Relaxed structures from a DFT study of the aqueous equilibrium [Cu(C3H3O4)(H2O)4]⁺ ⇌ [Cu(C3H2O4)(H2O)3] + H2O + H⁺; ligand, in any protonation state: malonate

They can include metastable forms and fragments. Learned potentials proposed many of the starting structures.

A dissolved species (3 C, 1 Cu, 11 H and 8 O atoms, charge +1, doublet), relaxed in B3LYP-D4 in a continuum of water:
23
pbc="F F F"
Cu -0.572 -0.407 1.482
O 1.502 1.79 -3.511
C 1.011 1.065 -2.511
O 1.711 0.344 -1.818
C -0.482 1.245 -2.359
C -1.031 0.351 -1.263
O -0.796 0.752 -0.068
O -1.625 -0.705 -1.56
H -0.96 1.025 -3.325
H -0.668 2.304 -2.121
O 0.222 1.193 2.459
O 1.352 -1.176 0.576
O -0.436 -1.403 3.221
O -1.821 -1.808 0.779
H -1.454 -2.706 0.829
H 1.516 -0.656 -0.24
H 0.157 2.01 1.935
H -0.581 -2.361 3.146
H -1.871 -1.566 -0.197
H 0.415 -1.299 3.68
H 2.135 -1.036 1.131
H -0.193 1.393 3.315
H 2.467 1.649 -3.582

A dissolved species (3 C, 1 Cu, 13 H and 9 O atoms, charge +1, doublet), relaxed in B3LYP-D4 in a continuum of water:
26
pbc="F F F"
Cu 0.634 1.086 -0.576
O -1.171 -3.524 2.522
C -0.907 -2.663 1.54
O 0.168 -2.73 0.971
C -2.002 -1.672 1.202
C -1.542 -0.706 0.123
O -0.733 0.201 0.522
O -1.928 -0.861 -1.053
H -2.266 -1.124 2.121
H -2.888 -2.237 0.875
O -0.374 0.806 -2.311
O 1.609 1.496 1.191
O 1.683 -1.03 -0.77
O 2.221 1.904 -1.55
O -0.263 3.248 -0.441
H -2.049 -3.382 2.919
H -1.062 0.13 -2.03
H 0.177 0.376 -2.985
H 1.404 0.834 1.872
H 2.577 1.492 1.105
H 1.183 -1.628 -0.177
H 2.588 -1.035 -0.422
H 2.489 1.397 -2.335
H 2.025 2.799 -1.875
H -0.464 3.509 0.471
H -1.111 3.315 -0.908

A dissolved species (3 C, 1 Cu, 9 H and 7 O atoms, charge +1, doublet), relaxed in B3LYP-D4 in a continuum of water:
20
pbc="F F F"
Cu -0.815 0.478 -0.346
O -0.744 0.068 1.533
C 0.057 -0.756 2.115
O 0.049 -0.948 3.334
C 1.099 -1.493 1.265
C 0.617 -1.983 -0.064
O -0.11 -1.332 -0.826
O 1.045 -3.174 -0.397
H 1.902 -0.764 1.046
H 1.542 -2.316 1.836
O -2.06 2.017 0.098
O -1.244 0.747 -2.288
O 1.164 1.54 -0.467
H 1.151 2.345 -1.01
H -1.99 2.796 -0.481
H -1.338 1.672 -2.575
H 1.48 1.832 0.403
H -0.594 0.348 -2.891
H -1.934 2.348 1.004
H 0.726 -3.424 -1.289

A dissolved species (3 C, 1 Cu, 7 H and 6 O atoms, charge +1, doublet), relaxed in B3LYP-D4 in a continuum of water:
17
pbc="F F F"
Cu -0.377 0.171 1.021
O 0.72 1.431 0.107
C 1.247 1.326 -1.069
O 1.889 2.24 -1.588
C 1.125 -0.004 -1.818
C -0.177 -0.724 -1.676
O -0.841 -0.78 -0.628
O -0.581 -1.345 -2.75
H 1.89 -0.678 -1.387
H 1.368 0.133 -2.877
O -1.499 -1.116 2.032
O -0.034 1.16 2.717
H 0.076 0.624 3.522
H -2.164 -1.589 1.501
H -1.97 -0.763 2.807
H 0.742 1.745 2.669
H -1.415 -1.831 -2.583

A dissolved species with 12 outer waters (3 C, 1 Cu, 37 H and 21 O atoms, charge +1, doublet), relaxed in B3LYP-D4 in a continuum of water:
62
pbc="F F F"
Cu -0.049 0.712 -0.676
O -1.283 -2.205 3.046
C -1.633 -2.651 1.861
O -1.001 -3.568 1.34
C -2.806 -2.003 1.155
C -2.323 -0.949 0.162
O -1.24 -0.361 0.472
O -3.006 -0.717 -0.862
H -3.476 -1.503 1.869
H -3.373 -2.773 0.619
O -1.549 1.129 -1.999
O 1.339 0.331 0.749
O 0.557 -1.215 -2.042
O 1.312 1.625 -1.866
O -0.489 2.804 0.465
H -1.716 -1.312 3.326
H -2.221 0.425 -1.764
H -1.225 0.948 -2.912
H 1.411 -0.653 0.896
H 2.263 0.62 0.508
H 0.074 -2.054 -1.833
H 1.502 -1.38 -1.813
H 1.071 1.497 -2.806
H 1.36 2.6 -1.699
H -0.462 2.578 1.418
H -1.413 3.049 0.23
O -2.921 3.224 -0.736
H -2.991 4.073 -1.199
H -2.542 2.601 -1.391
O -2.116 0.106 3.712
H -1.328 0.66 3.468
H -2.223 0.207 4.67
O -0.801 -3.53 -1.496
H -1.715 -3.414 -1.844
H -0.914 -3.612 -0.527
O 0.045 1.538 2.881
H 0.615 1.044 2.245
H 0.644 1.893 3.556
O 0.057 0.451 -4.093
H 0.28 -0.355 -3.564
H 0.056 0.194 -5.026
O 1.461 -2.281 3.868
H 0.493 -2.333 3.738
H 1.692 -3.085 4.359
O 3.854 0.907 0.037
H 3.97 1.858 -0.228
H 4.499 0.753 0.744
O 3.184 -1.613 -1.168
H 3.491 -0.72 -0.907
H 2.829 -1.984 -0.334
O 1.379 4.14 -0.906
H 0.668 3.814 -0.296
H 1.019 4.913 -1.366
O -3.423 -3.028 -2.34
H -3.427 -2.166 -1.867
H -3.504 -2.8 -3.279
O 1.704 -2.308 1.14
H 1.789 -2.354 2.123
H 0.895 -2.818 0.956
O 4.057 3.532 -0.601
H 4.478 3.695 -1.459
H 3.124 3.825 -0.714

A dissolved species with 12 outer waters (3 C, 1 Cu, 35 H and 20 O atoms, charge +1, doublet), relaxed in B3LYP-D4 in a continuum of water:
59
pbc="F F F"
Cu -1.807 -0.134 0.086
O 1.065 1.943 -4.493
C 0.454 1.195 -3.616
O 1.028 0.649 -2.67
C -1.032 1.052 -3.866
C -1.683 0.206 -2.786
O -1.891 0.794 -1.673
O -1.926 -1.003 -3.013
H -1.17 0.601 -4.86
H -1.471 2.061 -3.885
O -1.31 1.634 0.85
O 0.292 -0.886 -0.468
O -1.784 -1.048 1.878
O -2.82 -1.701 -0.642
H -2.486 -2.54 -0.241
H 0.54 -0.423 -1.295
H -0.397 1.899 0.55
H -1.735 -2.028 1.736
H -2.559 -1.684 -1.605
H -1.003 -0.802 2.45
H 0.924 -0.542 0.212
H -1.338 1.742 1.839
H 2.073 2.045 -4.309
O 2.08 -0.018 1.414
H 1.506 -0.068 2.213
H 2.577 -0.87 1.379
O 0.424 -2.466 -3.646
H -0.418 -1.993 -3.483
H 1.098 -1.839 -3.341
O -3.729 0.263 3.437
H -3.972 -0.242 4.228
H -3.174 -0.346 2.904
O 3.207 -2.512 1.086
H 2.428 -2.974 0.698
H 3.419 -3.006 1.893
O -1.656 -3.581 0.942
H -0.738 -3.732 0.601
H -1.975 -4.426 1.291
O -1.502 1.882 3.521
H -1.547 2.774 3.942
H -2.37 1.436 3.663
O 3.602 2.246 -4.127
H 3.821 1.739 -3.305
H 3.816 3.172 -3.928
O 0.861 -3.483 -0.113
H 0.65 -2.552 -0.392
H 1.001 -3.975 -0.936
O 1.185 2.211 -0.021
H 1.658 1.491 0.45
H 1.152 1.904 -0.943
O 3.722 0.593 -1.955
H 2.755 0.554 -2.122
H 3.805 1.007 -1.082
O -1.608 4.37 4.684
H -1.335 5.078 4.078
H -1.003 4.452 5.439
O 0.214 -0.167 3.432
H -0.291 0.66 3.644
H 0.373 -0.617 4.275
